Relaxed structures: BeZn3Se4

In BeZn3Se4, one Zn atom in 12 was replaced by Cu, Ga or Sb. All runs used one cell of 32 atoms, in which the atoms and the lattice relaxed.

BeZn3Se4 (P-43m), relaxed in r2SCAN (our DFT code):
{"group": "P-43m", "cell": {"a": 5.54}, "sites": [["Be", "1a", 0, 0, 0], ["Se", "4e", 0.2368, 0.2368, 0.7632], ["Zn", "3c", 0, 0.5, 0.5]]}

BeZn3Se4 (P-43m), relaxed in vdW-DF3-opt1 (Quantum ESPRESSO):
{"group": "P-43m", "cell": {"a": 5.519}, "sites": [["Be", "1a", 0, 0, 0], ["Se", "4e", 0.2363, 0.2363, 0.7637], ["Zn", "3c", 0, 0.5, 0.5]]}

Cu substituting for Zn in BeZn3Se4 (P-43m), 1 in 12, relaxed in r2SCAN (our DFT code):
{"group": "I-42m", "cell": {"a": 11.072, "c": 11.013}, "sites": [["Be", "8i", 0.2498, 0.2498, 0.0008], ["Cu", "2b", 0, 0, 0.5], ["Se", "8i", 0.1305, 0.1305, 0.6141], ["Se", "8i", 0.131, 0.131, 0.1198], ["Se", "16j", 0.1313, 0.3679, 0.8813], ["Zn", "2a", 0, 0, 0], ["Zn", "4c", 0, 0.5, 0], ["Zn", "16j", 0.0011, 0.2485, 0.7474]]}

Cu substituting for Zn in BeZn3Se4 (P-43m), 1 in 12, relaxed in PBEsol (our DFT code):
{"group": "I-42m", "cell": {"a": 11.0, "c": 10.95}, "sites": [["Be", "8i", 0.25, 0.25, 0.0009], ["Cu", "2b", 0, 0, 0.5], ["Se", "8i", 0.13, 0.13, 0.6136], ["Se", "8i", 0.1313, 0.1313, 0.1196], ["Se", "16j", 0.1316, 0.3678, 0.8815], ["Zn", "2a", 0, 0, 0], ["Zn", "4c", 0, 0.5, 0], ["Zn", "16j", 0.0014, 0.2484, 0.7475]]}

Cu substituting for Zn in BeZn3Se4 (P-43m), 1 in 12, relaxed in vdW-DF3-opt1 (Quantum ESPRESSO):
{"group": "I-42m", "cell": {"a": 11.025, "c": 10.973}, "sites": [["Be", "8i", 0.2499, 0.2499, 0.0009], ["Cu", "2b", 0, 0, 0.5], ["Se", "8i", 0.1302, 0.1302, 0.6136], ["Se", "8i", 0.1313, 0.1313, 0.1196], ["Se", "16j", 0.1316, 0.3677, 0.8815], ["Zn", "2a", 0, 0, 0], ["Zn", "4c", 0, 0.5, 0], ["Zn", "16j", 0.0014, 0.2484, 0.7474]]}

Ga substituting for Zn in BeZn3Se4 (P-43m), 1 in 12, spin-polarized, relaxed in r2SCAN (our DFT code):
{"group": "I-42m", "cell": {"a": 11.159, "c": 11.085}, "sites": [["Be", "8i", 0.2471, 0.2471, 0.0008], ["Ga", "2b", 0, 0, 0.5], ["Se", "8i", 0.13, 0.13, 0.1195], ["Se", "8i", 0.1386, 0.1386, 0.6234], ["Se", "16j", 0.1313, 0.3685, 0.3826], ["Zn", "2a", 0, 0, 0], ["Zn", "4c", 0, 0.5, 0], ["Zn", "16j", 0.0004, 0.252, 0.249]]}

Ga substituting for Zn in BeZn3Se4 (P-43m), 1 in 12, spin-polarized, relaxed in PBEsol (our DFT code):
{"group": "I-42m", "cell": {"a": 11.094, "c": 11.016}, "sites": [["Be", "8i", 0.2471, 0.2471, 0.0005], ["Ga", "2b", 0, 0, 0.5], ["Se", "8i", 0.1303, 0.1303, 0.1192], ["Se", "8i", 0.1385, 0.1385, 0.6231], ["Se", "16j", 0.1315, 0.3684, 0.3827], ["Zn", "2a", 0, 0, 0], ["Zn", "4c", 0, 0.5, 0], ["Zn", "16j", 0.0006, 0.252, 0.2491]]}

Ga substituting for Zn in BeZn3Se4 (P-43m), 1 in 12, spin-polarized, relaxed in HSE06 (our DFT code):
{"group": "I-42m", "cell": {"a": 11.21, "c": 11.118}, "sites": [["Be", "8i", 0.2467, 0.2467, 0.0012], ["Ga", "2b", 0, 0, 0.5], ["Se", "8i", 0.1302, 0.1302, 0.119], ["Se", "8i", 0.1399, 0.1399, 0.6231], ["Se", "16j", 0.1319, 0.3679, 0.3834], ["Zn", "2a", 0, 0, 0], ["Zn", "4c", 0, 0.5, 0], ["Zn", "16j", 0.0001, 0.2521, 0.2493]]}

Sb substituting for Zn in BeZn3Se4 (P-43m), 1 in 12, spin-polarized, relaxed in r2SCAN (our DFT code):
{"group": "I-42m", "cell": {"a": 11.359, "c": 10.874}, "sites": [["Be", "8i", 0.2381, 0.2381, 0.0006], ["Sb", "2b", 0, 0, 0.5], ["Se", "8i", 0.1251, 0.1251, 0.1249], ["Se", "8i", 0.1528, 0.1528, 0.6225], ["Se", "16j", 0.1289, 0.367, 0.883], ["Zn", "2a", 0, 0, 0], ["Zn", "4c", 0, 0.5, 0], ["Zn", "16j", 0.0001, 0.2529, 0.2537]]}

Sb substituting for Zn in BeZn3Se4 (P-43m), 1 in 12, spin-polarized, relaxed in PBEsol (our DFT code):
{"group": "I-42m", "cell": {"a": 11.289, "c": 10.792}, "sites": [["Be", "8i", 0.2377, 0.2377, 0.9996], ["Sb", "2b", 0, 0, 0.5], ["Se", "8i", 0.1253, 0.1253, 0.1247], ["Se", "8i", 0.1529, 0.1529, 0.6222], ["Se", "16j", 0.1288, 0.3664, 0.883], ["Zn", "2a", 0, 0, 0], ["Zn", "4c", 0, 0.5, 0], ["Zn", "16j", 0.0006, 0.2525, 0.2541]]}

Sb substituting for Zn in BeZn3Se4 (P-43m), 1 in 12, spin-polarized, relaxed in HSE06 (our DFT code):
{"group": "I-42m", "cell": {"a": 11.398, "c": 10.911}, "sites": [["Be", "8i", 0.2382, 0.2382, 0.0003], ["Sb", "2b", 0, 0, 0.5], ["Se", "8i", 0.1258, 0.1258, 0.1241], ["Se", "8i", 0.1524, 0.1524, 0.6207], ["Se", "16j", 0.1294, 0.3661, 0.8834], ["Zn", "2a", 0, 0, 0], ["Zn", "4c", 0, 0.5, 0], ["Zn", "16j", 0.0002, 0.2526, 0.2539]]}
